Relaxed structures: I4/mcm Ir3Si(001) on R-3m Sb2Te3(0001)

3 cells of Ir3Si(001) on 5 of Sb2Te3(0001), with [110] along [10-10]; the film is strained by +0.3% and −3.5% in the plane and +1.3% along its normal. The learned potential PET-MAD placed the film on the substrate, for up to three pairs of terminations. DFT then relaxed up to 6 Å on each side of the interface, with the rest of the substrate held and the rest of the film rigid, and the same atoms of each slab alone.

The interface (54 Ir, 30 Sb, 18 Si and 45 Te atoms), relaxed in r2SCAN+rVV10:
147
Lattice="0 7.4168 0 -10.7052 -3.7084 0 0 0 53.76" pbc="T T F"
Te -8.559 0 6.624
Te -4.277 0 6.624
Te -10.701 3.709 6.624
Te -6.418 3.709 6.624
Te -2.136 3.709 6.624
Sb -8.56 -2.469 8.316
Sb -10.701 1.239 8.316
Sb -6.419 1.239 8.316
Sb -2.137 1.239 8.316
Sb -4.278 4.948 8.316
Te -10.703 -1.234 10.288
Te -6.421 -1.234 10.288
Te -8.562 2.474 10.288
Te -4.28 2.474 10.288
Te -2.139 6.183 10.288
Sb -8.564 0 12.255
Sb -4.282 0 12.255
Sb 0 0 12.255
Sb -6.423 3.708 12.255
Sb -2.141 3.708 12.255
Te -8.564 -2.472 13.956
Te -6.423 1.236 13.956
Te -2.141 1.236 13.956
Te -4.282 4.944 13.956
Te 0 4.944 13.956
Te -6.423 -1.236 16.985
Te -8.564 2.472 16.985
Te -4.282 2.472 16.985
Te 0 2.472 16.985
Te -2.141 6.181 16.985
Sb -8.564 0 18.686
Sb -4.282 0 18.686
Sb 0 0 18.686
Sb -6.423 3.708 18.686
Sb -2.141 3.708 18.686
Te -8.564 -2.472 20.66
Te -6.423 1.236 20.66
Te -2.141 1.236 20.66
Te -4.282 4.944 20.66
Te 0 4.944 20.66
Sb -6.423 -1.236 22.634
Sb -8.564 2.472 22.634
Sb -4.282 2.472 22.634
Sb 0 2.472 22.634
Sb -2.141 6.181 22.634
Te -8.564 0 24.335
Te -4.282 0 24.335
Te 0 0 24.335
Te -6.423 3.708 24.335
Te -2.141 3.708 24.335
Te -8.564 -2.472 27.364
Te -6.423 1.236 27.364
Te -2.141 1.236 27.364
Te -4.282 4.944 27.364
Te 0 4.944 27.364
Sb -6.423 -1.236 29.065
Sb -8.564 2.472 29.065
Sb -4.282 2.472 29.065
Sb 0 2.472 29.065
Sb -2.141 6.181 29.065
Te -2.082 3.726 30.907
Te -4.291 -0.115 31.016
Te -6.431 3.777 30.991
Te -8.538 -0.046 31.096
Te -0.008 0.024 31.203
Sb -6.446 1.247 32.587
Sb -2.225 1.228 32.66
Sb -4.102 4.723 33.138
Sb -0.038 4.945 33.254
Te -6.019 -1.051 34.523
Sb -8.538 -2.444 34.693
Te -2.074 6.369 34.739
Te -8.378 1.949 35.077
Te -0.869 2.578 35.123
Te -4.532 2.338 35.157
Ir -9.814 -1.893 36.928
Ir -1.395 0.434 37.044
Ir -2.704 2.788 37.039
Ir -7.593 4.092 37.048
Ir -6.281 -0.963 37.099
Ir -6.289 1.782 37.108
Ir -9.879 2.783 37.139
Ir -2.728 5.527 37.116
Ir -8.519 0.403 37.188
Ir -4.028 0.402 37.155
Ir -4.969 4.159 37.161
Ir -0.457 4.186 37.213
Ir -0.935 2.22 39.048
Si -9.845 -3.222 39.059
Ir -8.054 -1.475 39.059
Ir -4.486 -1.431 39.102
Si -6.255 0.432 39.085
Si -2.672 0.421 39.1
Ir -8.04 2.276 39.085
Ir -4.461 2.297 39.071
Si -6.288 4.13 39.121
Si -2.687 4.129 39.073
Ir -0.923 6.003 39.116
Si -9.844 0.42 39.161
Ir -6.271 -1.916 41.102
Ir -9.842 -0.965 41.095
Ir -7.593 0.412 41.096
Ir -4.946 0.43 41.105
Ir -0.456 0.418 41.111
Ir -9.835 1.795 41.105
Ir -2.701 1.797 41.101
Ir -6.266 2.753 41.099
Ir -8.514 4.124 41.096
Ir -4.021 4.132 41.103
Ir -1.378 4.126 41.095
Ir -2.707 6.471 41.098
Si -9.836 -3.289 43.135
Ir -8.053 -1.431 43.12
Ir -4.484 -1.43 43.119
Si -9.836 0.418 43.091
Si -6.268 0.419 43.135
Si -2.699 0.418 43.091
Ir -8.053 2.278 43.119
Ir -4.484 2.278 43.12
Ir -0.916 2.278 43.119
Si -6.267 4.127 43.091
Si -2.7 4.127 43.135
Ir -0.916 5.986 43.12
Ir -9.837 -1.894 45.121
Ir -6.267 -0.974 45.126
Ir -8.498 0.421 45.104
Ir -4.036 0.423 45.103
Ir -1.361 0.421 45.104
Ir -6.269 1.814 45.121
Ir -9.835 2.735 45.126
Ir -2.699 2.735 45.126
Ir -7.604 4.131 45.103
Ir -4.93 4.13 45.104
Ir -0.468 4.131 45.103
Ir -2.7 5.523 45.121
Ir -8.056 -1.432 47.122
Ir -4.481 -1.433 47.122
Ir -8.049 2.276 47.122
Ir -4.487 2.276 47.122
Ir -0.912 2.276 47.122
Ir -0.919 5.985 47.122
Si -9.835 -3.291 47.158
Si -9.836 0.423 47.177
Si -6.267 0.418 47.158
Si -2.7 0.423 47.177
Si -6.268 4.132 47.177
Si -2.698 4.126 47.158

The strained slab of I4/mcm Ir3Si(001) alone (54 Ir and 18 Si atoms), relaxed in r2SCAN+rVV10:
72
Lattice="0 7.4168 0 -10.7052 -3.7084 0 0 0 24" pbc="T T F"
Ir -9.809 -1.926 6.978
Ir -6.22 -0.916 6.97
Ir -8.503 0.425 6.989
Ir -3.958 0.442 6.99
Ir -1.366 0.425 6.989
Ir -6.241 1.782 6.978
Ir -9.788 2.793 6.97
Ir -2.651 2.793 6.97
Ir -4.934 4.134 6.989
Ir -7.526 4.15 6.99
Ir -0.389 4.151 6.99
Ir -2.673 5.491 6.978
Si -9.801 -3.276 8.923
Ir -8.014 -1.408 8.935
Ir -4.449 -1.409 8.944
Si -6.232 0.432 8.923
Ir -8.017 2.299 8.944
Ir -4.446 2.3 8.935
Ir -0.88 2.299 8.944
Si -2.664 4.141 8.923
Ir -0.878 6.008 8.935
Si -9.799 0.449 8.965
Si -2.662 0.449 8.965
Si -6.231 4.157 8.965
Ir -6.232 -1.888 10.948
Ir -9.8 -0.929 10.943
Ir -7.557 0.445 10.945
Ir -4.907 0.447 10.944
Ir -0.42 0.445 10.945
Ir -9.801 1.82 10.948
Ir -2.664 1.82 10.948
Ir -6.231 2.779 10.943
Ir -8.475 4.156 10.944
Ir -3.988 4.153 10.945
Ir -1.338 4.156 10.944
Ir -2.663 6.487 10.943
Si -9.799 0.442 12.941
Si -2.662 0.442 12.941
Si -6.231 4.15 12.941
Si -9.8 -3.266 12.985
Ir -8.016 -1.408 12.97
Ir -4.448 -1.407 12.969
Si -6.231 0.442 12.985
Ir -8.016 2.301 12.969
Ir -4.448 2.301 12.97
Ir -0.879 2.301 12.969
Si -2.663 4.151 12.985
Ir -0.879 6.009 12.97
Ir -9.8 -1.871 14.971
Ir -6.231 -0.951 14.976
Ir -8.462 0.444 14.954
Ir -3.999 0.446 14.953
Ir -1.325 0.444 14.954
Ir -6.232 1.838 14.971
Ir -9.799 2.758 14.976
Ir -2.662 2.758 14.976
Ir -7.568 4.154 14.953
Ir -4.893 4.153 14.954
Ir -0.431 4.154 14.953
Ir -2.664 5.546 14.971
Si -9.798 -3.268 17.009
Ir -8.019 -1.409 16.972
Ir -4.444 -1.41 16.972
Si -9.8 0.447 17.027
Si -6.23 0.441 17.009
Si -2.663 0.447 17.027
Ir -8.012 2.299 16.972
Ir -4.451 2.3 16.972
Ir -0.876 2.299 16.972
Si -2.662 4.149 17.009
Si -6.231 4.155 17.027
Ir -0.882 6.008 16.972

The interface (54 Ir, 30 Sb, 18 Si and 45 Te atoms), relaxed in r2SCAN+rVV10:
147
Lattice="0 7.4168 0 -10.7052 -3.7084 0 0 0 56" pbc="T T F"
Te -8.559 0 7.608
Te -4.277 0 7.608
Te -10.701 3.709 7.608
Te -6.418 3.709 7.608
Te -2.136 3.709 7.608
Sb -8.56 -2.469 9.299
Sb -10.701 1.239 9.299
Sb -6.419 1.239 9.299
Sb -2.137 1.239 9.299
Sb -4.278 4.948 9.299
Te -10.703 -1.234 11.271
Te -6.421 -1.234 11.271
Te -8.562 2.474 11.271
Te -4.28 2.474 11.271
Te -2.139 6.183 11.271
Sb -8.564 0 13.239
Sb -4.282 0 13.239
Sb 0 0 13.239
Sb -6.423 3.708 13.239
Sb -2.141 3.708 13.239
Te -8.564 -2.472 14.94
Te -6.423 1.236 14.94
Te -2.141 1.236 14.94
Te -4.282 4.944 14.94
Te 0 4.944 14.94
Te -6.423 -1.236 17.969
Te -8.564 2.472 17.969
Te -4.282 2.472 17.969
Te 0 2.472 17.969
Te -2.141 6.181 17.969
Sb -8.564 0 19.67
Sb -4.282 0 19.67
Sb 0 0 19.67
Sb -6.423 3.708 19.67
Sb -2.141 3.708 19.67
Te -8.564 -2.472 21.644
Te -6.423 1.236 21.644
Te -2.141 1.236 21.644
Te -4.282 4.944 21.644
Te 0 4.944 21.644
Sb -6.423 -1.236 23.618
Sb -8.564 2.472 23.618
Sb -4.282 2.472 23.618
Sb 0 2.472 23.618
Sb -2.141 6.181 23.618
Te -8.564 0 25.319
Te -4.282 0 25.319
Te 0 0 25.319
Te -6.423 3.708 25.319
Te -2.141 3.708 25.319
Te -8.564 -2.472 28.348
Te -6.423 1.236 28.348
Te -2.141 1.236 28.348
Te -4.282 4.944 28.348
Te 0 4.944 28.348
Sb -6.423 -1.236 30.049
Sb -8.564 2.472 30.049
Sb -4.282 2.472 30.049
Sb 0 2.472 30.049
Sb -2.141 6.181 30.049
Te -8.559 -0.008 31.939
Te -10.675 -3.663 32.045
Te -4.295 -0.053 31.98
Te -2.173 3.699 32.069
Te -6.381 3.7 32.196
Sb -8.498 -2.499 33.92
Sb -2.143 1.181 34.049
Sb -4.318 4.907 34.015
Sb -0.04 4.952 34.033
Sb -6.394 1.04 34.188
Te -4.336 2.39 35.745
Te -8.506 2.508 35.652
Te -0.161 2.512 35.708
Te -1.94 6.198 35.856
Te -6.495 -1.292 36.093
Ir -8.678 2.941 38.176
Ir -0.714 2.957 38.201
Ir -4.915 -1.644 38.322
Ir -4.55 2.313 38.335
Ir -7.926 -0.977 38.385
Si -9.65 0.733 38.422
Si -2.844 4.233 38.416
Ir -0.977 6.009 38.365
Si -10.456 -2.98 38.517
Si -3.174 0.132 38.5
Si -6.48 3.832 38.527
Si -6.115 0.499 38.6
Ir -1.56 0.65 40.271
Ir -2.901 5.723 40.335
Ir -9.991 -1.649 40.437
Ir -6.437 2.014 40.446
Ir -2.836 2.966 40.437
Ir -8.648 0.672 40.548
Ir -10.025 2.974 40.548
Ir -7.795 4.355 40.454
Ir -0.608 4.355 40.549
Ir -6.401 -0.77 40.618
Ir -4.18 0.636 40.591
Ir -5.112 4.303 40.554
Si -10.005 -3.037 42.489
Ir -8.242 -1.272 42.515
Ir -4.59 -1.248 42.499
Si -9.978 0.646 42.549
Si -2.774 0.642 42.526
Si -6.419 0.678 42.526
Ir -8.181 2.5 42.484
Ir -4.643 2.52 42.506
Ir -1.069 2.453 42.45
Si -6.457 4.355 42.53
Si -2.844 4.354 42.452
Ir -1.135 6.192 42.471
Ir -6.43 -1.688 44.523
Ir -9.997 -0.771 44.517
Ir -2.86 -0.771 44.517
Ir -7.764 0.627 44.528
Ir -5.092 0.626 44.527
Ir -0.627 0.627 44.528
Ir -9.998 2.02 44.523
Ir -2.861 2.02 44.523
Ir -6.429 2.938 44.517
Ir -8.66 4.334 44.527
Ir -4.196 4.335 44.528
Ir -1.523 4.334 44.527
Si -9.992 -3.077 46.544
Ir -8.215 -1.225 46.514
Ir -4.644 -1.229 46.514
Si -9.987 0.62 46.466
Si -6.424 0.632 46.544
Si -2.85 0.62 46.466
Ir -8.212 2.479 46.514
Ir -4.646 2.483 46.514
Ir -1.075 2.479 46.514
Si -6.419 4.328 46.466
Si -2.856 4.34 46.544
Ir -1.078 6.192 46.514
Ir -8.697 0.629 48.444
Ir -4.161 0.629 48.43
Ir -1.56 0.629 48.444
Ir -7.729 4.337 48.43
Ir -5.129 4.337 48.444
Ir -0.592 4.338 48.43
Ir -9.997 -1.729 48.492
Ir -6.429 -0.72 48.49
Ir -6.429 1.979 48.492
Ir -9.998 2.988 48.49
Ir -2.861 2.988 48.49
Ir -2.861 5.688 48.492

The strained slab of I4/mcm Ir3Si(001) alone (54 Ir and 18 Si atoms), relaxed in r2SCAN+rVV10:
72
Lattice="0 7.4168 0 -10.7052 -3.7084 0 0 0 24" pbc="T T F"
Si -9.749 0.457 6.925
Si -3.254 0.579 6.918
Ir -4.781 -1.342 7.041
Ir -7.87 -1.093 7.041
Ir -8.493 2.681 7.038
Ir -4.555 2.651 7.012
Ir -0.981 2.812 7.011
Si -6.521 4.163 7.035
Si -2.826 4.43 6.965
Ir -0.768 5.805 7.02
Si -10.288 -3.102 7.057
Si -6.223 0.628 7.061
Ir -1.544 0.654 8.695
Ir -2.83 5.762 8.95
Ir -9.965 -1.648 8.976
Ir -6.433 2.071 8.957
Ir -8.645 0.679 9.05
Ir -4.168 0.668 9.097
Ir -2.826 3.001 9.059
Ir -7.762 4.385 9.101
Ir -5.079 4.372 9.13
Ir -6.389 -0.711 9.19
Ir -10.021 2.997 9.169
Ir -0.583 4.361 9.253
Si -2.746 0.677 11.044
Si -2.835 4.429 11.032
Si -9.995 -2.956 11.065
Ir -8.227 -1.199 11.075
Ir -4.588 -1.19 11.082
Si -9.877 0.673 11.142
Si -6.404 0.761 11.075
Ir -8.17 2.513 11.066
Ir -4.635 2.504 11.062
Ir -1.077 2.467 11.059
Si -6.403 4.384 11.117
Ir -1.12 6.261 11.066
Ir -6.423 -1.655 13.099
Ir -9.99 -0.737 13.092
Ir -2.853 -0.737 13.092
Ir -7.757 0.66 13.104
Ir -5.085 0.659 13.103
Ir -0.62 0.66 13.104
Ir -9.991 2.053 13.099
Ir -2.854 2.053 13.099
Ir -6.422 2.971 13.092
Ir -8.653 4.368 13.103
Ir -4.189 4.369 13.104
Ir -1.516 4.368 13.103
Si -9.98 0.653 15.042
Si -2.843 0.653 15.042
Si -6.412 4.362 15.042
Si -9.985 -3.043 15.119
Ir -8.208 -1.191 15.089
Ir -4.637 -1.196 15.09
Si -6.417 0.665 15.119
Ir -8.205 2.513 15.09
Ir -4.639 2.517 15.089
Ir -1.068 2.513 15.09
Si -2.849 4.374 15.119
Ir -1.071 6.225 15.089
Ir -8.69 0.663 17.02
Ir -4.154 0.663 17.006
Ir -1.553 0.663 17.02
Ir -7.722 4.371 17.006
Ir -5.122 4.371 17.02
Ir -0.585 4.371 17.006
Ir -9.991 -1.696 17.068
Ir -6.422 -0.687 17.066
Ir -6.422 2.013 17.068
Ir -9.991 3.022 17.066
Ir -2.854 3.022 17.066
Ir -2.854 5.721 17.068
